Relaxed structures: NbMo15

One point defect at a time was put into NbMo15: Mo vacancy (site 2 of 4); Nb-on-Mo antisite (site 2 of 4); Mo vacancy (site 3 of 4). The perfect cell has 32 atoms. Its lattice was held, and the atoms relaxed.

A neutral Mo vacancy (site 2 of 4) in NbMo15 (Pm-3m), 32-atom cell, relaxed in r2SCAN:
{"group": "I4/mmm", "cell": {"a": 8.932, "c": 12.632}, "sites": [["Mo", "2b", 0, 0, 0.5], ["Mo", "4d", 0, 0.5, 0.25], ["Mo", "4e", 0, 0, 0.2478], ["Mo", "8f", 0.25, 0.25, 0.25], ["Mo", "8h", 0.2473, 0.2473, 0], ["Mo", "16n", 0, 0.2474, 0.1249], ["Mo", "16n", 0, 0.2484, 0.3745], ["Nb", "4c", 0, 0.5, 0]]}

A neutral Mo vacancy (site 2 of 4) in NbMo15 (Pm-3m), 32-atom cell, relaxed in PBEsol:
{"group": "I4/mmm", "cell": {"a": 8.87, "c": 12.544}, "sites": [["Mo", "2b", 0, 0, 0.5], ["Mo", "4d", 0, 0.5, 0.25], ["Mo", "4e", 0, 0, 0.2479], ["Mo", "8f", 0.25, 0.25, 0.25], ["Mo", "8h", 0.2474, 0.2474, 0], ["Mo", "16n", 0, 0.2472, 0.1247], ["Mo", "16n", 0, 0.2485, 0.3746], ["Nb", "4c", 0, 0.5, 0]]}

A neutral Mo vacancy (site 2 of 4) in NbMo15 (Pm-3m), 32-atom cell, relaxed in r2SCAN+D3(BJ)-ATM:
{"group": "I4/mmm", "cell": {"a": 8.91, "c": 12.601}, "sites": [["Mo", "2b", 0, 0, 0.5], ["Mo", "4d", 0, 0.5, 0.25], ["Mo", "4e", 0, 0, 0.2477], ["Mo", "8f", 0.25, 0.25, 0.25], ["Mo", "8h", 0.2472, 0.2472, 0], ["Mo", "16n", 0, 0.2471, 0.1248], ["Mo", "16n", 0, 0.2485, 0.3745], ["Nb", "4c", 0, 0.5, 0]]}

A neutral Nb-on-Mo antisite (site 2 of 4) in NbMo15 (Pm-3m), 32-atom cell, relaxed in r2SCAN:
{"group": "I4/mmm", "cell": {"a": 8.932, "c": 12.632}, "sites": [["Mo", "2b", 0, 0, 0.5], ["Mo", "4d", 0, 0.5, 0.25], ["Mo", "4e", 0, 0, 0.2506], ["Mo", "8f", 0.25, 0.25, 0.25], ["Mo", "8h", 0.2494, 0.2494, 0.5], ["Mo", "16n", 0, 0.2482, 0.3748], ["Mo", "16n", 0, 0.2506, 0.1266], ["Nb", "2a", 0, 0, 0], ["Nb", "4c", 0, 0.5, 0]]}

A neutral Nb-on-Mo antisite (site 2 of 4) in NbMo15 (Pm-3m), 32-atom cell, relaxed in PBEsol:
{"group": "I4/mmm", "cell": {"a": 8.87, "c": 12.544}, "sites": [["Mo", "2b", 0, 0, 0.5], ["Mo", "4d", 0, 0.5, 0.25], ["Mo", "4e", 0, 0, 0.2506], ["Mo", "8f", 0.25, 0.25, 0.25], ["Mo", "8h", 0.2494, 0.2494, 0.5], ["Mo", "16n", 0, 0.2484, 0.3748], ["Mo", "16n", 0, 0.2506, 0.1264], ["Nb", "2a", 0, 0, 0], ["Nb", "4c", 0, 0.5, 0]]}

A neutral Nb-on-Mo antisite (site 2 of 4) in NbMo15 (Pm-3m), 32-atom cell, relaxed in r2SCAN+D3(BJ)-ATM:
{"group": "I4/mmm", "cell": {"a": 8.91, "c": 12.601}, "sites": [["Mo", "2b", 0, 0, 0.5], ["Mo", "4d", 0, 0.5, 0.25], ["Mo", "4e", 0, 0, 0.2506], ["Mo", "8f", 0.25, 0.25, 0.25], ["Mo", "8h", 0.2494, 0.2494, 0.5], ["Mo", "16n", 0, 0.2482, 0.3748], ["Mo", "16n", 0, 0.2506, 0.1266], ["Nb", "2a", 0, 0, 0], ["Nb", "4c", 0, 0.5, 0]]}

A neutral Mo vacancy (site 3 of 4) in NbMo15 (Pm-3m), 32-atom cell, relaxed in r2SCAN:
{"group": "I4/mmm", "cell": {"a": 8.932, "c": 12.632}, "sites": [["Mo", "2a", 0, 0, 0], ["Mo", "4c", 0, 0.5, 0], ["Mo", "4d", 0, 0.5, 0.25], ["Mo", "8f", 0.25, 0.25, 0.25], ["Mo", "8h", 0.2476, 0.2476, 0.5], ["Mo", "16n", 0, 0.2503, 0.1244], ["Mo", "16n", 0, 0.2513, 0.3766], ["Nb", "4e", 0, 0, 0.253]]}

A neutral Mo vacancy (site 3 of 4) in NbMo15 (Pm-3m), 32-atom cell, relaxed in PBEsol:
{"group": "I4/mmm", "cell": {"a": 8.87, "c": 12.544}, "sites": [["Mo", "2a", 0, 0, 0], ["Mo", "4c", 0, 0.5, 0], ["Mo", "4d", 0, 0.5, 0.25], ["Mo", "8f", 0.25, 0.25, 0.25], ["Mo", "8h", 0.2477, 0.2477, 0.5], ["Mo", "16n", 0, 0.2501, 0.1244], ["Mo", "16n", 0, 0.2509, 0.3766], ["Nb", "4e", 0, 0, 0.253]]}

A neutral Mo vacancy (site 3 of 4) in NbMo15 (Pm-3m), 32-atom cell, relaxed in r2SCAN+D3(BJ)-ATM:
{"group": "I4/mmm", "cell": {"a": 8.91, "c": 12.601}, "sites": [["Mo", "2a", 0, 0, 0], ["Mo", "4c", 0, 0.5, 0], ["Mo", "4d", 0, 0.5, 0.25], ["Mo", "8f", 0.25, 0.25, 0.25], ["Mo", "8h", 0.2475, 0.2475, 0.5], ["Mo", "16n", 0, 0.2503, 0.1244], ["Mo", "16n", 0, 0.251, 0.3767], ["Nb", "4e", 0, 0, 0.253]]}
